Relaxed point defects in IrSi64 (R-3m)

Each is one defect in a periodic cell, named by the atoms that it adds and removes. Nearby atoms may have rearranged, and its site needn't be the most stable one. Unless it was free, the lattice is the bulk crystal's, which may come from another functional.

One interstitial C atom (CIrSi64, net moment 1 μB), relaxed in r2SCAN with the lattice free:
66
Lattice="-7.6555 4.4796 6.3413 -7.7579 -4.5582 -6.4112 -0.0167 -8.9019 6.2804" pbc="T T T"
Ir -7.519 -4.727 -4.581
Si -9.707 -3.957 -4.009
Si -7.795 -6.883 -3.787
Si -5.705 -3.325 -3.627
C -9.13 -2.705 -2.845
Si -7.703 -3.773 -2.477
Si -7.773 -11.227 -0.58
Si -11.555 -4.531 -0.559
Si -1.983 -1.211 -0.566
Si -9.687 -7.888 -0.531
Si -5.853 -7.868 -0.515
Si -3.878 -4.52 -0.485
Si -13.52 -1.237 -0.519
Si -5.809 -1.155 -0.472
Si -7.74 -4.507 -0.309
Si -9.652 -1.068 -0.327
Si -7.774 -9.001 0.284
Si -9.685 -5.668 0.314
Si -5.795 -5.644 0.318
Si -11.577 -2.298 0.291
Si -3.895 -2.291 0.306
Si -7.73 -2.244 0.4
Si -3.874 -8.898 2.643
Si -13.488 -5.641 2.631
Si -11.57 -9.014 2.656
Si -7.707 -8.879 2.657
Si -9.672 -5.621 2.683
Si -5.794 -5.605 2.677
Si -1.923 -5.577 2.687
Si -11.592 -2.281 2.666
Si -7.714 -2.255 2.739
Si -3.912 -2.348 2.682
Si -9.598 1.088 2.734
Si -5.74 1.082 2.697
Si -5.785 -10.007 3.431
Si -11.585 -6.771 3.462
Si -7.715 -6.681 3.466
Si -3.859 -6.681 3.453
Si -13.515 -3.407 3.456
Si -9.661 -3.38 3.474
Si -5.811 -3.413 3.51
Si -1.946 -3.355 3.504
Si -3.881 -0.155 3.47
Si -11.515 -0.054 3.494
Si -7.668 -0.029 3.494
Si -9.592 -9.883 3.631
Si -11.582 -6.724 5.841
Si -7.717 -6.691 5.841
Si -3.895 -6.678 5.807
Si -9.64 -3.371 5.845
Si -7.663 -0.053 5.838
Si -5.752 -3.353 5.882
Si -1.969 -7.873 6.421
Si -13.517 -7.89 6.558
Si -5.794 -7.826 6.612
Si -11.581 -4.482 6.623
Si -7.696 -4.462 6.644
Si -7.725 2.162 6.615
Si -9.648 -7.769 6.689
Si -3.83 -4.473 6.686
Si -9.602 -1.139 6.655
Si -5.719 -1.107 6.662
Si -7.682 -4.466 9.011
Si -9.632 -5.591 9.735
Si -5.755 -5.589 9.8
Si -7.654 -2.221 9.803
